Computed properties of Li3Lu3Se5S (Cm)

This crystal was modelled from LiLuS2 (R-3m; itself a constructed crystal) by replacing 83.3% of the S by Se in an ordered pattern.

The DFT code relaxed the cell in HSE06, with the DFT code's soft PAW datasets, plane waves to 420 eV, Gaussian smearing of 0.02 eV, and energies, forces and stresses corrected to twice the k-points along each axis by r2SCAN's change. A copy was also relaxed with r2SCAN and the machine-learned potential PET-MAD-S 1.6.

Computing times, on virtual CPUs of a shared AMD EPYC server
Method | k-points | One run
HSE06 | 3×3×3 | 75 s on 2 CPUs
r2SCAN | 4×5×5 | 2.3 min on 1 CPU
r2SCAN+rVV10 | 4×5×5 | 84 s on 1 CPU
PET-MAD-S 1.6 | n/a | under 1 s on 1 CPU
One run is the wall time to compute the 12-atom cell from scratch, at fixed geometry with those k-points, plus any analysis of its bands, orbitals and charges, which differs between methods. Semilocal runs correct the energies, forces and stresses of HSE06 for a coarse k-mesh, and a single run's time leaves them out.

The formation energy's elemental references include the S8 molecule. The HSE06 k-mesh is coarse, which can put its gap about 0.05 eV off.

The crystal is monoclinic (Cm). Its primitive cell in extended XYZ format, in Å:
12
Lattice="-1.98 -1.1431 6.4097 5.9391 3.429 -0.0003 -5.9391 3.4289 0.0002" pbc="T T T"
Li -1.982 5.651 6.406
Li -3.887 2.327 6.39
Li -0.057 2.316 6.406
Se -0.001 0.004 4.836
Se 1.983 3.426 4.836
Se -3.978 2.275 1.602
Se 0.009 2.286 1.603
Se 3.964 2.294 1.602
S -1.987 3.425 4.704
Lu -3.934 4.555 3.224
Lu -0.029 4.555 3.24
Lu -1.982 1.174 3.224

At 0 K, PBEsol in a DFT program finds no imaginary vibration at the zone centre. Its HSE06 energy of mixing from LiLuS2 and LiLuSe2 in the R-3m structure is +3 meV/atom.

Property | Method and value
Band gap (eV) | HSE06 gives 2.55, r2SCAN gives 2.12
Formation energy (eV/atom) | HSE06 gives −1.894, r2SCAN gives −1.944, PET-MAD-S 1.6 gives −1.954
Volume per atom (Å³) | HSE06 gives 21.75, r2SCAN gives 21.70, PET-MAD-S 1.6 gives 21.56
Bulk modulus (GPa) | HSE06 gives 46, r2SCAN gives 47, PET-MAD-S 1.6 gives 46

In HSE06 the gap is indirect. PBEsol in a DFT program disagrees on the band gap, giving 1.46 eV.